Relaxed structures from a DFT study of the aqueous cleavage of the Ge-H bond of Ge(OH)3-H by F⁻; 3 further explicit waters

They can include metastable forms and fragments. Learned potentials proposed many of the starting structures.

The reactants' complex (1 F, 1 Ge, 10 H and 6 O atoms, charge -1, singlet), relaxed in B3LYP-D4 in a continuum of water:
18
pbc="F F F"
O 0.054 2.122 -0.408
Ge 0.05 1.808 1.36
O 1.413 0.722 1.776
O -1.492 1.032 1.817
H 0.23 3.129 2.093
F -1.723 -1.191 0.515
O -0.941 -0.124 -1.668
O 0.82 -1.786 0.862
O 1.48 -1.395 -1.866
H -0.306 1.354 -0.918
H 1.246 -0.207 1.462
H -1.622 0.16 1.337
H -1.646 -0.058 -2.328
H -1.339 -0.574 -0.86
H 1.155 -1.738 -0.06
H -0.158 -1.635 0.764
H 0.621 -0.913 -1.929
H 2.158 -0.707 -1.949

The products' complex (1 F, 1 Ge, 10 H and 6 O atoms, charge -1, singlet), relaxed in B3LYP-D4 in a continuum of water:
18
pbc="F F F"
O -1.13 0.414 0.954
Ge -0.959 -0.38 -0.675
O 0.803 -0.878 -0.349
O -1.504 -2.098 -0.844
H 0.525 -2.256 2.483
F -2.739 0.18 -1.069
O -0.389 0.573 -2.1
O 0.782 2.437 1.334
O 2.661 1.069 -0.268
H -2.029 0.77 1.041
H 0.871 -1.419 0.452
H -2.458 -2.114 -1.019
H 1.994 0.333 -0.34
H -1.152 0.989 -2.528
H 0.075 1.76 1.243
H 0.414 -2.886 2.069
H 1.508 2.075 0.78
H 2.73 1.43 -1.164

An intermediate (1 F, 1 Ge, 10 H and 6 O atoms, charge -1, singlet), relaxed in B3LYP-D4 in a continuum of water:
18
pbc="F F F"
O -1.363 -0.971 0.453
Ge -0.926 0.537 1.38
O -0.514 2.025 0.401
O 0.878 -0.043 1.353
H -1.069 0.634 2.905
F -2.791 1.058 1.201
O 0.346 1.395 -2.194
O 2.393 -1.425 -0.368
O 0.059 -1.399 -1.888
H -2.318 -0.956 0.283
H -1.328 2.539 0.269
H 0.947 -1.532 -1.485
H 1.426 0.541 1.899
H 0.069 1.655 -1.287
H 0.254 0.416 -2.187
H 1.853 -0.922 0.305
H 2.6 -2.27 0.057
H -0.517 -1.283 -1.096

An intermediate (1 F, 1 Ge, 10 H and 6 O atoms, charge -1, singlet), relaxed in B3LYP-D4 in a continuum of water:
18
pbc="F F F"
O 1.561 1.119 -0.189
Ge 0.997 0.614 1.39
O -0.266 1.613 2.108
O 0.618 -1.101 1.555
H 0.834 -0.248 -1.951
F 2.342 0.926 2.505
O -1.585 -0.339 -1.282
O 1.385 -2.343 -0.713
O -2.306 1.707 0.359
H 1.229 0.499 -0.977
H -2.296 2.521 -0.167
H 0.911 -1.624 0.756
H -0.618 -0.297 -1.555
H -1.651 -1.155 -0.762
H 1.174 -1.541 -1.285
H 0.764 -3.027 -1.007
H -2.047 0.986 -0.273
H -1.046 1.691 1.488
